Relaxed point defects in Zr2PtSi2 (C2/m)

Each is one defect in a periodic cell, named by the atoms that it adds and removes. Nearby atoms may have rearranged, and its site needn't be the most stable one. Unless it was free, the lattice is the bulk crystal's, which may come from another functional.

One Zr vacancy (Pt10Si20Zr19), relaxed in r2SCAN:
49
Lattice="4.4969 0 -8.4457 14.6989 0 -8.4314 3.8929 -9.9196 -16.8985" pbc="T T T"
Si 20.085 -7.953 -28.61
Si 17.511 -7.949 -25.832
Pt 15.747 -7.948 -24.105
Zr 12.771 -7.946 -23.798
Zr 17.884 -5.935 -23.779
Si 17.137 -8.014 -22.125
Zr 9.799 -7.948 -21.975
Zr 14.889 -5.975 -21.974
Zr 17.814 -5.969 -20.258
Zr 12.717 -7.944 -20.248
Si 10.468 -5.943 -20.171
Si 15.569 -3.977 -20.163
Zr 9.707 -7.936 -18.45
Zr 14.811 -5.959 -18.431
Pt 6.761 -7.926 -18.128
Pt 11.875 -5.963 -18.142
Pt 16.976 -3.957 -18.135
Si 7.93 -5.947 -17.433
Si 13.031 -3.973 -17.426
Si 18.116 -1.971 -17.379
Si 10.064 -5.971 -16.361
Si 15.165 -3.949 -16.354
Si 4.941 -7.938 -16.332
Pt 6.133 -5.935 -15.659
Pt 11.234 -3.984 -15.652
Pt 16.351 -1.972 -15.652
Zr 8.286 -3.985 -15.341
Zr 13.375 -1.974 -15.345
Si 7.525 -5.954 -13.614
Si 12.626 -3.966 -13.607
Zr 5.291 -3.945 -13.535
Zr 10.403 -1.972 -13.522
Zr 15.486 0 -13.531
Zr 8.216 -3.951 -11.819
Zr 13.321 -1.976 -11.795
Si 5.99 -1.967 -11.725
Si 11.059 0 -11.708
Zr 5.213 -3.96 -9.993
Zr 10.311 -1.983 -9.997
Zr 15.401 0 -9.938
Pt 7.365 -1.994 -9.675
Pt 12.483 0 -9.673
Si 8.523 0 -8.967
Si 5.545 -1.982 -7.879
Si 10.656 0 -7.924
Pt 6.649 0 -7.2
Si 3.042 -1.906 -5.24
Si 8.111 0 -5.168
Zr 3.727 0 -3.341

One Pt vacancy (Pt9Si20Zr20), relaxed in r2SCAN:
49
Lattice="4.4969 0 -8.4457 14.6989 0 -8.4314 3.8929 -9.9196 -16.8985" pbc="T T T"
Si 20.092 -7.929 -28.586
Si 17.54 -7.92 -25.839
Pt 15.708 -7.944 -24.08
Zr 12.719 -7.99 -23.801
Zr 17.851 -5.941 -23.781
Zr 9.766 -7.926 -21.952
Si 17.106 -7.937 -22.042
Zr 14.864 -5.948 -21.963
Zr 12.726 -7.959 -20.223
Si 10.468 -5.951 -20.155
Zr 17.819 -5.951 -20.239
Si 15.569 -3.968 -20.148
Zr 9.716 -7.947 -18.43
Zr 14.815 -5.968 -18.405
Pt 6.748 -7.958 -18.062
Pt 11.857 -5.944 -18.113
Pt 16.958 -3.976 -18.106
Si 7.928 -5.955 -17.429
Si 13.029 -3.964 -17.422
Si 18.144 -2 -17.386
Si 5.006 -8.078 -16.31
Si 10.052 -5.95 -16.332
Si 15.153 -3.969 -16.325
Pt 6.099 -5.994 -15.65
Pt 11.2 -3.926 -15.643
Pt 16.312 -1.976 -15.627
Zr 8.253 -3.979 -15.343
Zr 13.323 -1.929 -15.348
Si 7.515 -5.968 -13.604
Si 12.616 -3.952 -13.597
Zr 5.266 -3.972 -13.524
Zr 10.37 -1.994 -13.499
Zr 15.467 0 -13.485
Zr 8.221 -3.969 -11.8
Zr 13.33 -1.96 -11.77
Si 5.997 -1.991 -11.702
Si 11.083 0 -11.71
Zr 5.217 -3.952 -9.967
Zr 10.32 -1.972 -9.977
Zr 15.416 0 -9.972
Pt 7.352 -1.961 -9.609
Pt 12.489 0 -9.631
Si 8.52 0 -8.963
Si 5.61 -1.841 -7.857
Si 10.643 0 -7.899
Zr 3.834 0 -6.897
Si 3.011 -1.982 -5.157
Si 8.06 0 -5.17
Zr 3.718 0 -3.329

One Si vacancy (Pt10Si19Zr20), relaxed in r2SCAN:
49
Lattice="4.4969 0 -8.4457 14.6989 0 -8.4314 3.8929 -9.9196 -16.8985" pbc="T T T"
Si 20.086 -7.947 -28.581
Si 17.502 -7.924 -25.859
Pt 15.714 -7.938 -24.061
Zr 12.754 -7.974 -23.842
Zr 17.873 -5.951 -23.782
Zr 9.775 -7.947 -21.988
Si 17.122 -7.939 -22.031
Zr 14.867 -5.969 -21.959
Zr 12.717 -7.921 -20.265
Zr 17.82 -5.962 -20.237
Si 10.479 -5.949 -20.172
Si 15.58 -3.97 -20.165
Zr 9.729 -7.92 -18.421
Zr 14.829 -5.963 -18.415
Pt 6.826 -8.076 -18.054
Pt 11.873 -5.916 -18.131
Pt 16.974 -4.003 -18.124
Si 7.926 -6 -17.437
Si 13.027 -3.92 -17.43
Si 18.106 -1.995 -17.406
Si 4.949 -7.937 -16.357
Si 10.065 -5.957 -16.345
Si 15.166 -3.963 -16.338
Pt 6.129 -5.955 -15.669
Pt 11.23 -3.964 -15.662
Pt 16.319 -1.981 -15.608
Zr 13.358 -1.946 -15.39
Zr 8.275 -3.969 -15.344
Si 7.516 -5.956 -13.63
Si 12.617 -3.964 -13.622
Zr 5.269 -3.95 -13.52
Zr 10.379 -1.973 -13.536
Zr 15.482 0 -13.512
Zr 8.223 -3.957 -11.798
Zr 13.321 -1.998 -11.812
Si 5.991 -1.973 -11.697
Si 11.041 0 -11.712
Zr 5.231 -3.957 -9.977
Zr 10.333 -2 -9.968
Zr 15.408 0 -9.968
Pt 12.487 0 -9.717
Pt 7.43 -1.843 -9.601
Si 10.641 0 -7.951
Si 5.553 -1.982 -7.904
Pt 6.745 0 -7.322
Zr 3.75 0 -6.896
Si 8.086 0 -5.207
Si 3.027 -1.981 -5.147
Zr 3.687 0 -3.292
